Relaxed structures from a DFT study of these cases:
- a 2-atom Pt cluster on bare monoclinic HfO2(-111)
- a single Pt adatom on bare monoclinic HfO2(-111)
- a 3-atom Pt cluster on bare monoclinic HfO2(-111)
- a 4-atom Pt cluster on bare monoclinic HfO2(-111)
- a 5-atom Pt cluster on bare monoclinic HfO2(-111)
- a 6-atom Pt cluster on bare monoclinic HfO2(-111)

They can include metastable forms and reference structures, such as a clean host or a free molecule. Learned potentials proposed many of the starting structures, and made any amorphous part.

A slab (Hf36O72Pt2, net moment 2 μB), relaxed in r2SCAN+rVV10 with the first 36 atoms held:
110
Lattice="11.8704 0 0 -4.9449 11.0328 0 0 0 27.3" pbc="T T F"
O 7.924 3.174 2
O 2.319 6.852 2
O -3.286 10.529 2
O 10.59 0.416 2.448
O 4.985 4.093 2.448
O -0.62 7.771 2.448
O 4.385 0.5 2.553
O -1.22 4.177 2.553
O 5.045 7.855 2.553
O 8.164 0.628 2.949
Hf 9.442 2.306 2.904
O 2.559 4.306 2.949
Hf 3.837 5.984 2.904
O -3.046 7.983 2.949
Hf -1.768 9.662 2.904
O 1.771 1.988 3.136
O 8.036 5.665 3.136
O 2.431 9.343 3.136
Hf 3.79 2.556 3.16
Hf -1.815 6.234 3.16
Hf 4.451 9.911 3.16
Hf 6.25 0.095 3.445
Hf 0.579 0.316 3.425
Hf 0.645 3.772 3.445
Hf 6.844 3.994 3.425
Hf 6.91 7.45 3.445
Hf 1.239 7.671 3.425
O 5.826 2.098 3.943
O 0.221 5.776 3.943
O 6.486 9.454 3.943
O -0.571 2.208 4.154
O 5.695 5.886 4.154
O 0.09 9.564 4.154
O 8.513 3.06 4.492
O 2.908 6.738 4.492
O -2.697 10.416 4.492
O 3.739 2.896 5.13
O -1.875 6.571 5.137
O 4.4 10.243 5.133
O 6.639 0.182 5.498
O 1.028 3.857 5.499
O 7.299 7.535 5.5
O 0.226 0.255 5.738
O 6.49 3.941 5.732
O 0.885 7.618 5.737
Hf 5.484 2.026 6.033
Hf -0.133 5.709 6.048
Hf 6.15 9.374 6.035
O 4.213 0.43 6.193
O -1.39 4.1 6.208
O 4.873 7.784 6.207
Hf -0.286 2.238 6.272
Hf 5.974 5.922 6.268
Hf 0.375 9.598 6.276
Hf 8.54 3.536 6.501
Hf 2.929 7.21 6.502
Hf -2.669 10.887 6.497
O 9.636 1.673 6.567
O 4.032 5.351 6.569
O -1.567 9.03 6.584
Hf 8.375 0.077 6.74
Hf 2.763 3.756 6.739
Hf -2.823 7.419 6.77
O 1.765 1.841 7.029
O 2.426 9.195 7.042
O 8.009 5.52 7.05
O 7.218 1.923 7.281
O 1.61 5.597 7.282
O -3.988 9.258 7.295
O 4.508 2.887 7.643
O 5.182 10.248 7.643
O -1.108 6.551 7.655
O -0.272 2.653 8.291
O 5.976 6.378 8.289
O 0.411 10.094 8.277
O 8.823 3.582 8.62
O 3.202 7.24 8.629
O -2.409 10.945 8.612
O 8.038 0.006 8.833
O 2.41 3.674 8.83
O -3.163 7.33 8.892
Hf 1.419 1.762 9.33
Hf 7.606 2.011 9.33
Hf 7.618 5.457 9.325
Hf 1.971 5.676 9.335
Hf 2.07 9.153 9.341
Hf -3.606 9.362 9.337
Hf 4.448 3.224 9.615
O 6.464 3.79 9.628
O 0.867 7.481 9.621
Hf 5.126 10.566 9.617
O 0.219 0.095 9.683
Hf -1.115 6.957 9.693
O 5.7 1.486 9.83
O 0.037 5.143 9.785
O 6.343 8.809 9.8
Hf -1.177 3.416 9.891
Hf 5.047 7.149 9.88
Hf -0.528 10.838 9.869
O 9.474 1.595 10.228
O 3.844 5.272 10.222
O -1.704 9.019 10.159
O 3.271 1.682 10.325
O 3.923 9.04 10.332
O 9.424 5.206 10.454
O 0.353 2.592 10.777
O 6.566 6.272 10.776
O 0.997 9.974 10.768
Pt -2.01 6.277 12.128
Pt -0.934 7.806 13.487

A slab (Hf36O72Pt2, net moment 2 μB), relaxed in r2SCAN+rVV10 with the first 36 atoms held:
110
Lattice="11.8704 0 0 -4.9449 11.0328 0 0 0 27.3" pbc="T T F"
O 7.924 3.174 2
O 2.319 6.852 2
O -3.286 10.529 2
O 10.59 0.416 2.448
O 4.985 4.093 2.448
O -0.62 7.771 2.448
O 4.385 0.5 2.553
O -1.22 4.177 2.553
O 5.045 7.855 2.553
O 8.164 0.628 2.949
Hf 9.442 2.306 2.904
O 2.559 4.306 2.949
Hf 3.837 5.984 2.904
O -3.046 7.983 2.949
Hf -1.768 9.662 2.904
O 1.771 1.988 3.136
O 8.036 5.665 3.136
O 2.431 9.343 3.136
Hf 3.79 2.556 3.16
Hf -1.815 6.234 3.16
Hf 4.451 9.911 3.16
Hf 6.25 0.095 3.445
Hf 0.579 0.316 3.425
Hf 0.645 3.772 3.445
Hf 6.844 3.994 3.425
Hf 6.91 7.45 3.445
Hf 1.239 7.671 3.425
O 5.826 2.098 3.943
O 0.221 5.776 3.943
O 6.486 9.454 3.943
O -0.571 2.208 4.154
O 5.695 5.886 4.154
O 0.09 9.564 4.154
O 8.513 3.06 4.492
O 2.908 6.738 4.492
O -2.697 10.416 4.492
O 3.752 2.912 5.128
O -1.869 6.6 5.12
O 4.401 10.26 5.132
O 6.644 0.189 5.5
O 1.033 3.855 5.492
O 7.297 7.541 5.499
O 0.225 0.265 5.735
O 6.494 3.944 5.737
O 0.89 7.629 5.731
Hf 5.493 2.028 6.034
Hf -0.133 5.71 6.044
Hf 6.148 9.378 6.031
O 4.208 0.436 6.149
O -1.396 4.099 6.15
O 4.872 7.79 6.188
Hf -0.284 2.251 6.268
Hf 5.986 5.928 6.279
Hf 0.37 9.602 6.281
Hf 8.545 3.554 6.503
Hf 2.933 7.212 6.49
Hf -2.668 10.91 6.486
O 9.645 1.681 6.595
O 4.055 5.355 6.599
O -1.55 9.039 6.638
Hf 8.38 0.097 6.737
Hf 2.771 3.761 6.728
Hf -2.821 7.415 6.761
O 1.762 1.856 7.02
O 8.014 5.526 7.047
O 2.433 9.202 7.041
O 1.643 5.588 7.238
O 7.227 1.933 7.29
O -3.984 9.279 7.278
O -1.175 6.469 7.611
O 5.169 10.234 7.649
O 4.512 2.858 7.659
O -0.251 2.751 8.273
O 6.031 6.442 8.294
O 0.467 10.249 8.267
O 8.846 3.613 8.631
O 3.259 7.276 8.632
O -2.381 10.998 8.593
O 8.034 0.01 8.84
O 2.426 3.713 8.819
O -3.149 7.364 8.891
O 0.831 7.542 9.049
Hf 2.119 9.12 9.242
Hf 1.41 1.818 9.316
Hf 7.616 2.025 9.337
Hf 1.981 5.705 9.293
Hf -3.624 9.398 9.306
Hf 7.687 5.484 9.363
O 0.211 0.147 9.594
Hf 4.473 3.259 9.62
O 6.48 3.808 9.577
Hf 5.122 10.597 9.617
Hf -1.078 7.022 9.651
O 0.087 5.203 9.758
Hf -0.575 10.883 9.815
Hf -1.17 3.498 9.886
Hf 5.085 7.16 9.887
O 6.354 8.855 9.875
O 5.748 1.47 9.964
O -1.752 9.117 10.121
O 9.485 1.617 10.212
O 3.882 5.283 10.191
O 3.281 1.708 10.295
O 3.911 9.059 10.32
O 9.495 5.265 10.492
O 0.353 2.629 10.765
O 6.594 6.269 10.791
O 0.878 9.723 10.812
Pt 0.32 8.012 11.876
Pt -1.519 6.441 12.148

A slab (Hf36O72Pt2, net moment 2 μB), relaxed in PBEsol with the first 36 atoms held:
110
Lattice="11.8704 0 0 -4.9449 11.0328 0 0 0 27.3" pbc="T T F"
O 7.924 3.174 2
O 2.319 6.852 2
O -3.286 10.529 2
O 10.59 0.416 2.448
O 4.985 4.093 2.448
O -0.62 7.771 2.448
O 4.385 0.5 2.553
O -1.22 4.177 2.553
O 5.045 7.855 2.553
O 8.164 0.628 2.949
Hf 9.442 2.306 2.904
O 2.559 4.306 2.949
Hf 3.837 5.984 2.904
O -3.046 7.983 2.949
Hf -1.768 9.662 2.904
O 1.771 1.988 3.136
O 8.036 5.665 3.136
O 2.431 9.343 3.136
Hf 3.79 2.556 3.16
Hf -1.815 6.234 3.16
Hf 4.451 9.911 3.16
Hf 6.25 0.095 3.445
Hf 0.579 0.316 3.425
Hf 0.645 3.772 3.445
Hf 6.844 3.994 3.425
Hf 6.91 7.45 3.445
Hf 1.239 7.671 3.425
O 5.826 2.098 3.943
O 0.221 5.776 3.943
O 6.486 9.454 3.943
O -0.571 2.208 4.154
O 5.695 5.886 4.154
O 0.09 9.564 4.154
O 8.513 3.06 4.492
O 2.908 6.738 4.492
O -2.697 10.416 4.492
O 3.738 2.888 5.133
O -1.867 6.576 5.131
O 4.39 10.253 5.119
O 6.632 0.189 5.492
O 1.034 3.857 5.495
O 7.292 7.515 5.499
O 0.227 0.272 5.725
O 6.502 3.946 5.726
O 0.889 7.613 5.732
Hf 5.484 2.018 6.026
Hf -0.123 5.697 6.027
Hf 6.145 9.38 6.043
O 4.214 0.431 6.201
O -1.399 4.109 6.165
O 4.881 7.772 6.227
Hf -0.287 2.245 6.275
Hf 5.982 5.916 6.283
Hf 0.385 9.601 6.271
Hf 8.537 3.547 6.49
O 4.023 5.347 6.544
Hf 2.926 7.209 6.493
Hf -2.68 10.875 6.493
O 9.647 1.693 6.603
O -1.543 9.026 6.585
Hf 8.375 0.084 6.738
Hf 2.773 3.764 6.736
Hf -2.833 7.449 6.744
O 1.77 1.833 7.039
O 2.415 9.191 7.039
O 8.024 5.524 7.075
O -3.953 9.274 7.22
O 7.224 1.937 7.279
O 1.609 5.581 7.286
O 4.537 2.91 7.645
O -1.086 6.54 7.649
O 5.104 10.237 7.585
O -0.204 2.844 8.267
O 5.942 6.229 8.324
O 0.425 10.109 8.276
O 8.834 3.598 8.623
O 3.203 7.224 8.608
O -2.354 10.95 8.643
O 8.024 0.009 8.846
O 2.439 3.665 8.837
O -3.174 7.363 8.827
O 0.117 0.158 9.128
Hf 1.487 1.76 9.263
Hf 7.61 2.03 9.325
Hf 7.694 5.473 9.341
Hf 1.987 5.659 9.336
Hf 2.056 9.127 9.329
O 6.258 8.755 9.374
Hf -3.559 9.369 9.364
Hf 4.491 3.23 9.615
Hf -1.135 6.896 9.615
O 0.879 7.442 9.61
Hf 5.068 10.571 9.601
O 5.71 1.491 9.828
O 6.518 3.821 9.755
Hf 4.991 7.129 9.846
Hf -1.197 3.442 9.853
Hf -0.507 10.826 9.874
O 0.125 5.101 9.954
O -1.617 8.922 10.124
O 9.451 1.64 10.196
O 3.859 5.282 10.239
O 3.301 1.711 10.314
O -2.328 5.351 10.314
O 3.912 8.996 10.3
O 0.259 2.338 10.784
O 6.656 6.458 10.826
O 1.009 9.949 10.769
Pt 0.245 0.114 11.338
Pt 6.94 8.595 11.463

A slab (Hf36O72Pt2, net moment 2 μB), relaxed in rev-vdW-DF2 with the first 36 atoms held:
110
Lattice="11.8704 0 0 -4.9449 11.0328 0 0 0 27.3" pbc="T T F"
O 7.924 3.174 2
O 2.319 6.852 2
O -3.286 10.529 2
O 10.59 0.416 2.448
O 4.985 4.093 2.448
O -0.62 7.771 2.448
O 4.385 0.5 2.553
O -1.22 4.177 2.553
O 5.045 7.855 2.553
O 8.164 0.628 2.949
Hf 9.442 2.306 2.904
O 2.559 4.306 2.949
Hf 3.837 5.984 2.904
O -3.046 7.983 2.949
Hf -1.768 9.662 2.904
O 1.771 1.988 3.136
O 8.036 5.665 3.136
O 2.431 9.343 3.136
Hf 3.79 2.556 3.16
Hf -1.815 6.234 3.16
Hf 4.451 9.911 3.16
Hf 6.25 0.095 3.445
Hf 0.579 0.316 3.425
Hf 0.645 3.772 3.445
Hf 6.844 3.994 3.425
Hf 6.91 7.45 3.445
Hf 1.239 7.671 3.425
O 5.826 2.098 3.943
O 0.221 5.776 3.943
O 6.486 9.454 3.943
O -0.571 2.208 4.154
O 5.695 5.886 4.154
O 0.09 9.564 4.154
O 8.513 3.06 4.492
O 2.908 6.738 4.492
O -2.697 10.416 4.492
O 3.733 2.888 5.148
O -1.87 6.58 5.146
O 4.387 10.256 5.134
O 6.637 0.19 5.507
O 1.039 3.859 5.509
O 7.297 7.518 5.513
O 0.224 0.27 5.747
O 6.497 3.943 5.747
O 0.885 7.612 5.754
Hf 5.485 2.021 6.048
Hf -0.123 5.7 6.049
Hf 6.145 9.383 6.064
O 4.212 0.43 6.225
O -1.401 4.108 6.181
O 4.879 7.772 6.246
Hf -0.286 2.247 6.299
Hf 5.981 5.917 6.306
Hf 0.384 9.603 6.297
Hf 8.535 3.542 6.51
Hf 2.924 7.205 6.515
Hf -2.683 10.869 6.516
O 9.647 1.687 6.625
O 4.022 5.342 6.563
O -1.546 9.021 6.61
Hf 8.375 0.074 6.767
Hf 2.771 3.755 6.765
Hf -2.837 7.44 6.774
O 1.768 1.829 7.074
O 8.024 5.521 7.1
O 2.416 9.189 7.068
O 7.217 1.929 7.317
O 1.602 5.577 7.325
O -3.965 9.27 7.266
O 5.11 10.226 7.631
O 4.54 2.901 7.688
O -1.085 6.529 7.694
O -0.215 2.836 8.31
O 0.415 10.096 8.323
O 5.937 6.224 8.365
O 3.213 7.221 8.644
O 8.835 3.595 8.658
O -2.354 10.944 8.684
O 8.025 0.001 8.891
O 2.44 3.661 8.881
O -3.177 7.357 8.875
O 0.112 0.157 9.204
Hf 1.482 1.761 9.318
Hf 7.607 2.023 9.376
Hf 7.692 5.465 9.393
Hf 1.985 5.655 9.388
Hf 2.056 9.126 9.386
Hf -3.566 9.362 9.424
O 6.258 8.749 9.453
Hf 4.487 3.224 9.674
Hf -1.138 6.891 9.675
O 0.877 7.442 9.662
Hf 5.064 10.566 9.663
O 6.514 3.814 9.815
O 5.705 1.479 9.877
Hf -1.202 3.44 9.915
Hf 4.987 7.118 9.91
Hf -0.516 10.818 9.938
O 0.124 5.097 10.014
O -1.623 8.916 10.199
O 9.445 1.635 10.271
O 3.849 5.279 10.316
O 3.292 1.705 10.391
O -2.336 5.342 10.391
O 3.908 8.988 10.381
O 0.271 2.356 10.849
O 1.014 9.947 10.839
O 6.651 6.427 10.889
Pt 0.259 0.101 11.448
Pt 6.974 8.571 11.575

A slab (Hf36O72Pt3), relaxed in r2SCAN+rVV10 with the first 36 atoms held:
111
Lattice="11.8704 0 0 -4.9449 11.0328 0 0 0 27.3" pbc="T T F"
O 7.924 3.174 2
O 2.319 6.852 2
O -3.286 10.529 2
O 10.59 0.416 2.448
O 4.985 4.093 2.448
O -0.62 7.771 2.448
O 4.385 0.5 2.553
O -1.22 4.177 2.553
O 5.045 7.855 2.553
O 8.164 0.628 2.949
Hf 9.442 2.306 2.904
O 2.559 4.306 2.949
Hf 3.837 5.984 2.904
O -3.046 7.983 2.949
Hf -1.768 9.662 2.904
O 1.771 1.988 3.136
O 8.036 5.665 3.136
O 2.431 9.343 3.136
Hf 3.79 2.556 3.16
Hf -1.815 6.234 3.16
Hf 4.451 9.911 3.16
Hf 6.25 0.095 3.445
Hf 0.579 0.316 3.425
Hf 0.645 3.772 3.445
Hf 6.844 3.994 3.425
Hf 6.91 7.45 3.445
Hf 1.239 7.671 3.425
O 5.826 2.098 3.943
O 0.221 5.776 3.943
O 6.486 9.454 3.943
O -0.571 2.208 4.154
O 5.695 5.886 4.154
O 0.09 9.564 4.154
O 8.513 3.06 4.492
O 2.908 6.738 4.492
O -2.697 10.416 4.492
O 3.722 2.89 5.112
O -1.868 6.564 5.136
O 4.403 10.248 5.134
O 6.633 0.149 5.503
O 1.017 3.869 5.49
O 7.303 7.532 5.501
O 0.23 0.255 5.739
O 6.494 3.953 5.729
O 0.899 7.627 5.727
Hf -0.122 5.706 6.034
Hf 6.152 9.38 6.039
Hf 5.486 2.03 6.052
O -1.383 4.111 6.234
O 4.878 7.789 6.178
O 4.231 0.418 6.26
Hf -0.277 2.243 6.275
Hf 5.975 5.921 6.277
Hf 0.373 9.59 6.293
Hf 8.538 3.51 6.494
Hf 2.941 7.225 6.485
O -1.589 9.025 6.527
Hf -2.673 10.887 6.499
O 9.668 1.664 6.572
O 4.033 5.384 6.582
Hf 8.382 0.088 6.739
Hf 2.755 3.772 6.718
Hf -2.83 7.441 6.74
O 1.757 1.839 7.036
O 8.042 5.504 7.047
O 2.428 9.196 7.084
O 7.268 1.918 7.209
O 1.617 5.624 7.28
O -3.99 9.26 7.299
O 4.441 2.953 7.54
O -1.059 6.607 7.654
O 5.188 10.22 7.663
O -0.251 2.709 8.289
O 6.061 6.488 8.285
O 0.336 9.83 8.347
O 3.235 7.268 8.629
O -2.392 10.909 8.618
O 8.819 3.563 8.657
O 2.407 3.678 8.832
O -3.163 7.332 8.845
O 3.086 11.021 8.823
O 5.534 1.4 9.204
O 6.364 3.831 9.19
Hf 1.385 1.768 9.341
Hf 7.772 5.418 9.252
Hf 1.997 5.698 9.335
Hf 2.11 9.135 9.327
Hf 7.582 1.964 9.373
Hf -3.598 9.328 9.36
Hf 4.393 3.187 9.55
O 0.227 0.069 9.641
Hf -1.105 6.916 9.631
Hf 5.14 10.562 9.634
O 0.095 5.155 9.795
O 0.935 7.498 9.824
Hf -0.566 10.883 9.826
Hf -1.192 3.448 9.883
Hf 5.069 7.082 9.872
O 6.407 8.733 9.966
O 9.578 1.545 10.115
O 3.838 5.304 10.203
O 3.251 1.651 10.324
O -2.302 5.38 10.314
O -1.732 8.953 10.252
O 3.948 9.008 10.325
O 0.341 2.599 10.779
O 6.521 5.904 10.809
O 1.142 10.293 10.81
Pt 6.55 3.69 11.302
Pt 6.497 1.168 11.756
Pt 6.915 2.831 13.537

A slab (Hf36O72Pt3), relaxed in r2SCAN+rVV10 with the first 36 atoms held:
111
Lattice="11.8704 0 0 -4.9449 11.0328 0 0 0 27.3" pbc="T T F"
O 7.924 3.174 2
O 2.319 6.852 2
O -3.286 10.529 2
O 10.59 0.416 2.448
O 4.985 4.093 2.448
O -0.62 7.771 2.448
O 4.385 0.5 2.553
O -1.22 4.177 2.553
O 5.045 7.855 2.553
O 8.164 0.628 2.949
Hf 9.442 2.306 2.904
O 2.559 4.306 2.949
Hf 3.837 5.984 2.904
O -3.046 7.983 2.949
Hf -1.768 9.662 2.904
O 1.771 1.988 3.136
O 8.036 5.665 3.136
O 2.431 9.343 3.136
Hf 3.79 2.556 3.16
Hf -1.815 6.234 3.16
Hf 4.451 9.911 3.16
Hf 6.25 0.095 3.445
Hf 0.579 0.316 3.425
Hf 0.645 3.772 3.445
Hf 6.844 3.994 3.425
Hf 6.91 7.45 3.445
Hf 1.239 7.671 3.425
O 5.826 2.098 3.943
O 0.221 5.776 3.943
O 6.486 9.454 3.943
O -0.571 2.208 4.154
O 5.695 5.886 4.154
O 0.09 9.564 4.154
O 8.513 3.06 4.492
O 2.908 6.738 4.492
O -2.697 10.416 4.492
O 3.749 2.894 5.129
O -1.862 6.585 5.133
O 4.385 10.266 5.122
O 6.637 0.186 5.503
O 1.033 3.865 5.494
O 7.296 7.512 5.495
O 0.216 0.269 5.722
O 6.503 3.943 5.741
O 0.893 7.626 5.735
Hf 5.493 2.02 6.038
Hf -0.12 5.708 6.03
Hf 6.132 9.387 6.046
O 4.222 0.429 6.21
O -1.397 4.112 6.165
O 4.874 7.777 6.183
Hf -0.299 2.239 6.257
Hf 5.989 5.921 6.27
Hf 0.38 9.605 6.296
Hf 8.544 3.546 6.501
Hf 2.935 7.229 6.497
Hf -2.67 10.866 6.481
O 9.648 1.682 6.604
O 4.037 5.357 6.561
O -1.548 9.023 6.58
Hf 2.783 3.781 6.714
Hf -2.837 7.443 6.75
Hf 8.381 0.072 6.758
O 1.773 1.833 6.989
O 8.044 5.524 7.066
O 2.404 9.204 7.071
O -3.965 9.27 7.197
O 7.221 1.927 7.303
O 1.618 5.606 7.277
O 4.522 2.892 7.649
O 5.081 10.182 7.617
O -1.08 6.55 7.656
O -0.229 2.833 8.263
O 5.997 6.355 8.279
O 0.382 10.061 8.336
O 8.85 3.571 8.631
O 3.233 7.242 8.614
O -2.332 10.934 8.636
O 2.442 3.676 8.799
O 8.049 0.026 8.886
O -3.145 7.42 8.856
O 0.1 0.185 9.089
Hf 1.429 1.762 9.142
Hf 7.608 2.026 9.349
Hf 7.676 5.495 9.349
Hf 2.016 5.677 9.325
Hf -3.667 9.423 9.333
Hf 2.085 9.144 9.368
Hf 4.467 3.254 9.62
Hf -1.104 6.878 9.627
O 0.906 7.46 9.644
O 6.302 8.828 9.595
O 6.492 3.814 9.656
Hf 5.134 10.597 9.654
O 5.666 1.497 9.848
Hf 5.069 7.179 9.849
Hf -1.193 3.47 9.868
O 0.123 5.135 9.897
Hf -0.512 10.824 9.954
O 3.875 5.269 10.217
O 9.492 1.668 10.259
O -2.317 5.345 10.316
O 3.226 1.752 10.428
O -1.578 8.876 10.355
O 3.931 9.011 10.358
O 0.426 2.573 10.785
O 6.613 6.349 10.767
O 1.041 9.987 10.811
Pt 1.468 0.936 11.617
Pt -3.077 9.498 11.82
Pt 6.586 10.54 12.408

A slab (Hf36O72Pt3), relaxed in r2SCAN+rVV10 with the first 36 atoms held:
111
Lattice="11.8704 0 0 -4.9449 11.0328 0 0 0 27.3" pbc="T T F"
O 7.924 3.174 2
O 2.319 6.852 2
O -3.286 10.529 2
O 10.59 0.416 2.448
O 4.985 4.093 2.448
O -0.62 7.771 2.448
O 4.385 0.5 2.553
O -1.22 4.177 2.553
O 5.045 7.855 2.553
O 8.164 0.628 2.949
Hf 9.442 2.306 2.904
O 2.559 4.306 2.949
Hf 3.837 5.984 2.904
O -3.046 7.983 2.949
Hf -1.768 9.662 2.904
O 1.771 1.988 3.136
O 8.036 5.665 3.136
O 2.431 9.343 3.136
Hf 3.79 2.556 3.16
Hf -1.815 6.234 3.16
Hf 4.451 9.911 3.16
Hf 6.25 0.095 3.445
Hf 0.579 0.316 3.425
Hf 0.645 3.772 3.445
Hf 6.844 3.994 3.425
Hf 6.91 7.45 3.445
Hf 1.239 7.671 3.425
O 5.826 2.098 3.943
O 0.221 5.776 3.943
O 6.486 9.454 3.943
O -0.571 2.208 4.154
O 5.695 5.886 4.154
O 0.09 9.564 4.154
O 8.513 3.06 4.492
O 2.908 6.738 4.492
O -2.697 10.416 4.492
O 3.736 2.902 5.134
O -1.866 6.583 5.126
O 4.402 10.248 5.126
O 6.64 0.181 5.494
O 1.034 3.853 5.501
O 7.292 7.539 5.497
O 0.232 0.268 5.73
O 6.488 3.945 5.737
O 0.887 7.621 5.741
Hf 5.485 2.028 6.026
Hf -0.115 5.705 6.047
Hf 6.148 9.377 6.03
O 4.212 0.429 6.164
O -1.388 4.108 6.185
O 4.877 7.784 6.218
Hf -0.282 2.246 6.272
Hf 5.979 5.928 6.302
Hf 0.37 9.598 6.269
Hf 8.536 3.553 6.497
Hf 2.932 7.182 6.502
Hf -2.667 10.899 6.492
O 9.641 1.683 6.566
O 4.039 5.34 6.582
O -1.559 9.029 6.598
Hf 8.384 0.103 6.713
Hf -2.838 7.426 6.736
Hf 2.759 3.761 6.762
O 8.016 5.526 7.04
O 2.448 9.183 7.031
O 1.763 1.839 7.059
O 7.22 1.931 7.272
O 1.619 5.597 7.279
O -3.986 9.278 7.272
O 4.511 2.853 7.65
O -1.138 6.534 7.635
O 5.192 10.27 7.627
O -0.27 2.715 8.281
O 5.983 6.373 8.323
O 0.459 10.168 8.258
O 8.825 3.573 8.61
O -2.351 10.909 8.607
O 3.235 7.246 8.652
O 8.046 0.024 8.8
O -3.193 7.355 8.839
O 2.429 3.694 8.858
Hf 2.178 9.156 9.213
Hf 7.623 2.006 9.328
O 0.781 7.549 9.327
Hf -3.606 9.362 9.319
Hf 1.407 1.814 9.354
Hf 7.631 5.465 9.369
Hf 1.993 5.69 9.42
O 0.255 0.13 9.629
Hf 4.497 3.14 9.617
Hf -1.201 6.901 9.62
Hf 5.163 10.636 9.591
O 6.497 3.75 9.665
O 0.062 5.178 9.768
Hf -0.566 10.791 9.831
O 5.737 1.392 9.898
Hf -1.2 3.499 9.863
O 6.372 8.851 9.851
Hf 5.066 7.207 9.959
O 9.483 1.617 10.217
O 4.017 5.124 10.189
O -1.758 8.965 10.217
O 3.277 1.631 10.317
O -2.36 5.348 10.335
O 3.975 9.143 10.26
O 0.329 2.639 10.769
O 6.609 6.303 10.81
O 0.888 9.747 10.803
Pt 1.396 7.793 11.383
Pt 3.225 6.128 11.858
Pt 2.386 7.661 13.584

A slab (Hf36O72Pt3), relaxed in r2SCAN+rVV10 with the first 36 atoms held:
111
Lattice="11.8704 0 0 -4.9449 11.0328 0 0 0 27.3" pbc="T T F"
O 7.924 3.174 2
O 2.319 6.852 2
O -3.286 10.529 2
O 10.59 0.416 2.448
O 4.985 4.093 2.448
O -0.62 7.771 2.448
O 4.385 0.5 2.553
O -1.22 4.177 2.553
O 5.045 7.855 2.553
O 8.164 0.628 2.949
Hf 9.442 2.306 2.904
O 2.559 4.306 2.949
Hf 3.837 5.984 2.904
O -3.046 7.983 2.949
Hf -1.768 9.662 2.904
O 1.771 1.988 3.136
O 8.036 5.665 3.136
O 2.431 9.343 3.136
Hf 3.79 2.556 3.16
Hf -1.815 6.234 3.16
Hf 4.451 9.911 3.16
Hf 6.25 0.095 3.445
Hf 0.579 0.316 3.425
Hf 0.645 3.772 3.445
Hf 6.844 3.994 3.425
Hf 6.91 7.45 3.445
Hf 1.239 7.671 3.425
O 5.826 2.098 3.943
O 0.221 5.776 3.943
O 6.486 9.454 3.943
O -0.571 2.208 4.154
O 5.695 5.886 4.154
O 0.09 9.564 4.154
O 8.513 3.06 4.492
O 2.908 6.738 4.492
O -2.697 10.416 4.492
O 3.731 2.9 5.12
O -1.866 6.568 5.133
O 4.401 10.258 5.132
O 6.634 0.161 5.502
O 1.03 3.865 5.495
O 7.302 7.536 5.495
O 0.226 0.26 5.737
O 6.49 3.952 5.73
O 0.896 7.626 5.729
Hf 5.487 2.029 6.047
Hf -0.115 5.702 6.033
Hf 6.146 9.378 6.034
O 4.225 0.419 6.232
O -1.387 4.113 6.201
O 4.869 7.789 6.162
Hf -0.279 2.245 6.276
Hf 5.976 5.924 6.279
Hf 0.375 9.591 6.286
Hf 8.537 3.528 6.488
Hf 2.938 7.23 6.494
O -1.584 9.025 6.537
Hf -2.674 10.89 6.494
O 9.665 1.671 6.591
O 4.045 5.368 6.607
Hf 8.377 0.087 6.741
Hf 2.769 3.76 6.735
Hf -2.831 7.443 6.732
O 1.758 1.837 7.039
O 8.038 5.514 7.038
O 2.424 9.203 7.076
O 7.256 1.927 7.224
O 1.621 5.618 7.282
O -3.998 9.262 7.288
O 4.447 2.874 7.593
O -1.063 6.593 7.65
O 5.18 10.214 7.658
O -0.239 2.75 8.281
O 6.064 6.529 8.273
O 0.331 9.885 8.329
O 8.853 3.604 8.638
O 3.236 7.273 8.626
O -2.399 10.898 8.605
O 8.037 0.011 8.831
O 2.422 3.688 8.845
O -3.159 7.35 8.836
O 6.366 3.868 9.179
Hf 1.395 1.778 9.333
Hf 7.658 2.017 9.345
Hf 7.761 5.449 9.262
Hf 2.01 5.707 9.331
Hf -3.62 9.337 9.341
O 5.622 1.373 9.406
Hf 2.087 9.16 9.362
O 0.22 0.093 9.61
Hf 4.408 3.217 9.599
Hf -1.105 6.913 9.623
Hf 5.133 10.577 9.625
O 0.108 5.167 9.812
O 0.922 7.5 9.773
Hf -0.618 10.802 9.847
Hf -1.169 3.476 9.884
Hf 5.074 7.12 9.864
O 6.392 8.78 9.956
O 9.591 1.573 10.116
O 3.856 5.311 10.202
O 3.253 1.639 10.299
O -2.298 5.396 10.317
O -1.747 8.964 10.252
O 3.937 9.03 10.327
O 0.354 2.605 10.773
O 6.551 6.03 10.796
O 1.05 10.159 10.829
Pt 6.559 3.789 11.356
Pt 6.264 1.349 11.478
Pt 6.897 2.623 13.51
